Relaxed structures: amorphous Si68P19Zr13 oxide

A learned potential made each cell by melting and quenching, and DFT then relaxed it at 0 K.

A cell of the glass, with its volume free (O67P6Si22Zr4), relaxed in r2SCAN+rVV10:
99
Lattice="11.2268 0 0 0 11.2268 0 0 0 11.2268" pbc="T T T"
O 3.43 2.014 0.642
O 10.856 10.567 0.714
O 6.97 10.211 0.779
Si 1.809 1.998 0.875
O 2.482 7.628 0.955
O 1.457 3.582 1.065
P 3.358 6.408 1.061
Zr 0.629 8.804 1.061
O 10.024 2.991 1.223
O 5.082 3.598 1.326
O 4.779 6.5 1.58
O 5.873 1.227 1.732
Zr 6.657 5.132 1.707
O 8.529 6.041 1.698
O 8.429 0.997 1.841
O 0 5.408 1.802
Si 7.052 0.141 1.897
Si 4.503 2.05 2.024
O 1.988 9.976 2.095
O 7.621 3.502 2.189
P 1.252 4.614 2.21
O 2.536 5.517 2.173
O 10.558 7.825 2.179
O 1.467 1.21 2.262
Si 8.867 2.497 2.279
Si 9.945 6.348 2.417
O 3.781 0.413 2.624
P 2.338 0.018 2.806
O 3.873 2.802 3.293
O 7.051 10.507 3.26
O 1.221 3.989 3.539
O 6.454 5.658 3.665
O 9.486 2.49 3.774
O 9.923 5.976 4.004
O 1.877 11.072 4.253
Si 7.149 10.985 4.789
O 6.04 0.916 4.943
Zr 3.034 3.693 4.884
O 4.266 5.532 4.911
P 5.726 5.815 4.986
O 8.602 0.387 5.12
Si 9.168 1.893 5.245
O 1.848 2.203 5.517
O 6.032 7.255 5.521
O 8.712 7.668 5.543
Si 9.705 6.37 5.555
O 6.935 9.685 5.722
Si 2.37 10.853 5.797
O 2.481 9.242 5.944
O 3.818 0.225 6.045
O 4.458 2.833 6.023
O 8.039 2.791 5.995
O 1.724 4.732 5.983
O 6.385 4.868 6.01
Si 4.991 1.338 6.104
Si 7.279 8.174 6.084
O 10.483 1.883 6.15
O 11.097 6.615 6.346
O 8.96 5.195 6.393
Si 0.79 1.746 6.59
Si 7.716 4.206 6.659
O 1.225 0.182 6.82
Si 1.198 5.855 6.916
O 2.414 6.88 7.19
Si 2.405 8.464 7.351
O 5.792 1.081 7.482
O 7.371 8.083 7.704
O 0.816 2.576 8.027
O 0.953 8.807 7.993
O 7.356 4.073 8.227
O 3.578 8.993 8.334
O 0.853 5.096 8.37
O 5.519 6.789 8.86
Si 5.363 0.926 9.013
P 1.115 3.717 9.012
P 6.838 7.401 8.998
O 3.884 0.239 9.198
O 10.978 10.721 9.342
O 7.963 6.363 9.388
Si 0.623 9.359 9.443
O 2.499 3.541 9.563
Si 3.538 9.944 9.648
O 6.444 11.113 9.645
O 5.334 2.368 9.712
Si 7.548 4.786 9.66
O 0.02 3.673 10.102
O 7.026 8.513 10.073
O 2.029 9.822 10.243
O 9.736 1.485 10.393
O 8.739 4.012 10.401
O 0.046 8.26 10.458
Si 6.26 9.848 10.629
Si 10.889 0.367 10.708
Zr 4.383 3.782 10.682
O 6.31 4.816 10.717
O 4.672 9.5 10.725
Si 9.919 3.033 10.83
O 1.016 1.316 10.904
O 3.34 5.564 11.018

A cell of the glass, with its volume free (O69P6Si22Zr5), relaxed in r2SCAN+rVV10:
102
Lattice="11.3838 0 0 0 11.3838 0 0 0 11.3838" pbc="T T T"
O 4.181 10.952 0.183
O 1.257 1.938 0.309
O 8.251 3.168 0.255
O 10.781 4.014 0.263
O 10.36 10.28 0.308
O 6.493 6.275 0.484
O 9.738 6.433 0.451
Zr 2.408 0.163 0.721
Si 11.031 5.534 0.745
O 3.999 7.173 0.727
O 1.204 10.001 1.201
O 7.607 10.12 1.16
P 11.086 10.108 1.677
Si 8.156 3.253 1.868
Si 7.062 6.146 2.032
O 7.86 4.768 2.241
O 0.082 5.685 2.303
O 10.937 0.067 2.391
O 6.91 2.358 2.352
O 8.077 7.317 2.428
O 5.701 8.89 2.378
O 10.533 8.954 2.413
O 9.567 2.756 2.511
P 6.824 9.896 2.495
O 2.098 0.959 2.589
Zr 4.141 7.203 2.691
O 6.2 11.294 2.736
Zr 11.326 1.996 2.92
O 2.527 5.807 2.944
O 1.229 3.639 3.041
O 5.718 6.118 2.982
O 4.443 1.79 3.151
Si 6.023 1.419 3.273
P 1.21 5.143 3.262
O 7.893 9.71 3.538
Si 3.257 0.844 3.73
O 3.853 10.724 3.777
Zr 9.061 8.002 4.031
O 3.274 8.252 4.163
O 0.716 5.428 4.682
O 8.361 5.97 4.723
O 10.977 7.78 4.723
O 6.36 1.537 4.839
O 10.998 1.812 4.788
Si 3.961 9.506 4.876
O 2.634 1.17 5.184
O 6.655 4.115 5.292
O 5.481 9.073 5.259
P 7.366 5.467 5.734
Si 0.227 6.685 5.703
O 8.071 8.435 5.743
O 8.609 2.331 5.801
Si 7.037 2.58 5.87
O 6.256 6.562 5.958
Si 10.192 2.277 6.127
Si 6.55 8.228 6.157
O 3.221 10.149 6.178
O 1.637 6.939 6.52
Si 2.876 0.3 6.558
O 10.686 3.658 6.703
O 10.524 6.343 6.796
O 7.942 5.058 7.069
O 4.103 1.023 7.284
O 10.443 1.113 7.254
O 6.45 2.232 7.337
O 1.555 0.29 7.469
O 3.844 7.713 7.611
O 6.244 8.646 7.696
Si 2.561 6.786 7.806
Zr 9.769 4.948 8.007
Si 0.264 0.817 8.245
Si 5.158 1.802 8.211
O 3.022 5.284 8.233
Si 4.911 8.449 8.59
O 4.515 3.186 8.72
O 0.74 2.179 9.12
O 0.201 5.451 9.096
O 4.19 9.848 9.069
O 1.81 7.373 9.201
O 9.545 3.368 9.314
Si 3.664 4.349 9.386
O 8.8 6.173 9.359
O 11.144 11.175 9.393
O 5.471 0.837 9.477
P 0.584 6.691 9.832
O 5.263 7.462 9.805
O 10.844 7.75 9.922
O 2.712 1.01 10.1
Si 4.963 10.822 10.131
O 2.429 3.586 10.213
O 8.528 11.015 10.168
P 1.776 2.202 10.265
Si 9.316 7.176 10.438
O 6.242 9.893 10.399
O 4.484 5.118 10.518
Si 10.036 0.02 10.556
O 8.388 8.429 10.702
Si 9.657 3.057 10.85
Si 7.719 9.844 10.952
O 10.137 1.508 11.13
Si 5.083 6.526 11.094
O 0.915 6.257 11.301

A cell of the glass, with its volume free (O67P6Si22Zr4), relaxed in r2SCAN+rVV10:
99
Lattice="11.5062 0 0 0 11.5062 0 0 0 11.5062" pbc="T T T"
O 0.284 9.737 0.074
O 1.765 7.791 0.19
Si 3.33 7.324 0.334
O 6.596 9.545 0.596
O 1.63 3.123 0.861
O 10.106 6.608 0.975
O 5.97 1.694 1.122
O 3.221 5.914 1.103
O 4.022 8.481 1.177
O 0.731 0.576 1.4
Si 1.518 1.86 1.974
Zr 1.892 4.917 2.139
O 4.603 10.842 2.256
O 3.02 1.711 2.454
Si 4.233 9.312 2.527
O 0.283 5.788 2.636
Si 10.419 6.656 2.573
Zr 4.949 1.176 2.778
O 0.64 2.726 3.08
O 10.759 8.09 3.286
O 2.82 9.389 3.34
O 9.219 6.01 3.438
O 5.313 8.508 3.402
O 6.607 0.234 3.843
O 2.717 5.066 3.871
O 5.144 2.558 4.213
O 6.717 6.406 4.202
O 9.781 2.479 4.346
Si 11.384 2.854 4.535
O 7.895 4.102 4.55
Si 6.286 7.932 4.52
Si 8.144 5.757 4.635
O 7.657 8.788 4.592
O 2.313 0.115 4.822
Si 11.209 8.32 4.849
Si 2.333 9.998 4.754
O 11.391 4.37 5.021
O 0.86 9.421 4.985
P 7.193 0.411 5.196
P 8.695 3.042 5.323
O 7.67 1.868 5.424
Si 3.08 5.509 5.389
O 0.172 6.912 5.461
O 3.289 7.095 5.518
O 8.432 11.061 5.473
O 0.481 1.794 5.552
Si 4.501 3.095 5.58
O 2.992 2.498 5.662
O 10.007 8.951 5.729
O 4.429 4.702 5.75
Si 8.497 9.421 5.804
Si 1.97 1.274 5.928
O 3.395 9.627 5.915
O 5.595 8.103 5.978
O 8.573 6.132 6.122
Si 0.326 5.46 6.168
O 6.128 0.173 6.293
O 1.896 5.149 6.424
Si 4.037 8.231 6.384
O 9.189 3.455 6.64
O 5.354 2.628 6.865
O 7.804 9.28 7.237
O 2.022 0.858 7.466
Si 5.766 1.23 7.548
O 11.031 5.352 7.529
O 3.87 8.145 7.981
Zr 9.122 5.447 8.083
O 7.203 1.475 8.255
O 4.582 0.71 8.453
Si 7.649 8.438 8.617
O 10.766 1.613 8.652
O 8.79 7.356 8.698
O 7.741 4.106 8.792
O 6.239 7.647 8.843
Zr 2.754 1.293 9.247
Si 7.574 2.637 9.326
Si 4.768 8.126 9.307
O 1.609 9.078 9.494
O 1.961 3.134 9.747
O 7.548 9.681 9.744
P 10.302 1.696 10.027
O 9.852 5.334 10.048
O 5.062 9.611 10.015
O 8.805 2.049 10.246
O 6.277 2.582 10.369
O 4.071 7.183 10.412
O 11.258 7.58 10.391
O 1.618 0.281 10.475
O 6.34 0.13 10.674
P 0.901 8.585 10.666
P 6.401 10.031 10.75
O 10.496 0.401 10.907
O 11.042 2.783 10.902
Si 0.948 3.588 10.89
O 4.135 1.413 10.962
Si 10.755 6.143 11.046
P 5.616 1.442 11.166
O 0.62 5.148 11.307
Si 0.441 11.356 11.456

A cell of the glass, with its volume free (O67P6Si22Zr4), relaxed in r2SCAN+rVV10:
99
Lattice="11.2958 0 0 0 11.2958 0 0 0 11.2958" pbc="T T T"
Si 8.322 0.41 0.002
Si 6.915 2.973 0.073
Zr 4.153 7.119 0.296
O 6.048 8.098 0.358
O 8.37 3.391 0.523
O 4.393 10.967 0.53
O 0.013 3.103 0.806
O 11.199 7.298 0.887
Si 7.266 8.982 0.918
O 8.728 8.298 1.248
O 3.289 8.838 1.156
O 9.016 0.919 1.333
O 5.82 3.157 1.276
O 10.974 9.835 1.521
P 3.553 10.247 1.549
Si 10.278 8.323 1.685
O 2.165 10.961 1.717
Zr 9.696 2.816 1.964
O 4.008 6.2 2.036
O 6.792 9.662 2.315
Si 0.76 10.549 2.466
O 6.07 0.899 2.565
Si 5.708 2.444 2.698
O 9.237 4.596 2.793
O 4.273 10.35 2.923
O 0.16 0.696 2.987
Si 2.97 6.195 3.24
O 1.919 7.419 3.178
O 10.557 7.951 3.25
Si 5.907 10.684 3.157
O 4.189 2.645 3.303
O 2.073 4.811 3.477
O 0.107 3.049 3.596
O 8.826 1.998 3.828
O 6.626 3.183 3.808
O 1.076 9.731 3.82
O 2.21 1.539 4.041
P 0.644 1.755 4.008
Si 0.711 8.14 3.973
O 7.899 6.454 4.137
Si 8.996 5.236 4.223
P 3.553 2.151 4.626
P 7.831 2.703 4.714
O 6.268 10.627 4.678
O 3.609 6.036 4.783
O 10.338 5.676 4.99
Si 2.518 4.844 5.067
O 8.383 4.047 5.238
O 4.339 1.185 5.403
O 0.261 1.392 5.44
Si 7.605 7.399 5.411
O 8.564 8.702 5.388
O 3.139 3.369 5.476
O 0.634 7.646 5.502
O 6.044 7.808 5.695
O 7.282 1.892 5.848
O 10.421 10.419 5.989
O 1.355 5.146 6.125
Si 0.107 6.202 6.062
Zr 6.247 0.152 6.501
Si 11.221 0.335 6.619
Si 9.104 9.638 6.594
O 8.084 6.498 6.673
P 5.348 8.226 7.093
O 5.197 9.742 7.075
O 7.978 10.664 7.073
O 1.378 11.215 7.324
O 4.173 7.43 7.428
O 10.809 6.358 7.533
O 10.383 1.142 7.713
O 9.698 8.782 7.829
O 6.555 7.993 8.144
Si 7.447 6.61 8.152
O 5.593 0.92 8.264
O 2.388 1.955 8.323
O 6.44 5.376 8.286
O 4.105 4.005 8.64
Si 10.118 7.403 8.561
P 1.954 0.492 8.659
O 8.721 6.749 9.151
O 3.091 11.009 9.221
Si 10.559 1.35 9.306
Si 5.415 4.719 9.33
Si 3.107 3.009 9.423
O 0.735 0.574 9.636
O 10.767 2.91 9.581
O 11.226 7.751 9.673
Zr 5.018 0.523 10.017
O 6.337 3.592 10.029
O 9.357 0.614 10.05
O 1.919 3.649 10.26
O 3.98 2.087 10.421
O 4.903 5.745 10.429
O 0.029 5.323 10.551
Si 0.349 3.76 10.679
Si 0.627 6.814 10.821
O 2.227 6.887 10.907
O 6.924 1.325 10.978
O 7.641 10.23 11.189

A cell of the glass, with its volume free (O65P6Si21Zr4), relaxed in r2SCAN+rVV10:
96
Lattice="11.2614 0 0 0 11.2614 0 0 0 11.2614" pbc="T T T"
O 6.891 4.881 0.172
O 2.472 5.101 0.157
O 0.19 6.535 0.168
O 4.688 3.57 0.712
O 2.814 9.568 0.708
O 9.028 3.609 0.797
Si 10.625 3.579 0.934
Si 3.218 4.054 1.15
O 11.105 9.712 1.141
Si 8.077 4.843 1.248
O 8.971 6.209 1.244
O 6.033 10.549 1.23
Si 1.261 1.539 1.34
O 2.287 2.752 1.278
O 11.012 2.093 1.41
O 8.508 10.157 1.355
Si 10.585 6.287 1.536
O 11.007 4.768 2.019
P 2.999 9.37 2.136
P 7.278 10.396 2.136
O 3.996 8.237 2.488
Si 0.097 9.012 2.547
O 10.916 7.454 2.572
O 1.461 0.686 2.698
O 3.396 4.505 2.704
O 7.541 4.575 2.764
O 7.31 0.468 2.932
O 1.705 9.04 2.944
O 3.646 10.619 2.935
O 6.953 9.279 3.14
Si 2.763 0.559 3.648
O 3.45 1.993 3.789
O 10.621 9.743 3.777
Si 3.88 3.555 3.926
Zr 5.394 8.185 3.852
O 5.49 3.422 3.998
Si 7.044 3.803 4.076
O 5.436 6.179 4.207
O 7.933 2.495 4.399
Si 7.629 0.899 4.495
O 8.86 11.257 4.989
O 2.384 11.231 5.102
O 3.229 4.244 5.236
Si 10.207 10.413 5.158
O 7.132 4.832 5.406
O 9.409 7.026 5.355
O 4.538 8.844 5.393
O 6.417 0.598 5.487
O 0.003 0.298 5.626
P 6.088 5.955 5.59
O 6.637 7.287 6.037
P 1.421 0.296 6.297
O 10.109 9.271 6.334
P 9.903 7.707 6.538
Si 3.4 5.014 6.634
O 5.002 5.527 6.609
O 2.442 6.303 6.86
O 1.731 1.507 7.037
O 11.254 7.135 7.07
O 1.414 10.206 7.062
Zr 5.303 8.703 7.246
Zr 6.22 0.546 7.476
O 7.222 9.639 7.608
O 4.916 1.996 7.689
O 4.765 10.454 7.706
O 8.996 7.651 7.82
O 3.21 4.046 7.872
Si 1.349 6.864 7.947
O 7.702 1.573 8.414
O 1.715 8.263 8.643
Si 7.956 8.609 8.644
Si 4.097 2.96 8.669
O 4.316 7.647 8.709
Si 1.374 9.841 8.673
O 1.167 5.762 9.114
O 6.66 7.644 9.086
O 2.565 10.724 9.276
O 11.237 10.156 9.381
O 5.197 3.87 9.478
O 3.087 2.142 9.643
P 5.26 7.67 9.93
O 6.569 0.003 9.954
Si 7.647 1.299 9.997
O 8.647 9.172 9.954
Si 2.824 0.674 10.282
O 5.225 9.142 10.455
O 9.049 0.847 10.631
Si 1.037 5.355 10.669
O 0.145 3.987 10.82
O 6.822 2.365 10.899
Si 5.9 3.705 10.917
Zr 9.94 10.344 10.898
O 5.094 6.685 10.976
Si 5.463 10.645 10.964
O 4.22 0.371 11.057
O 1.506 0.72 11.242
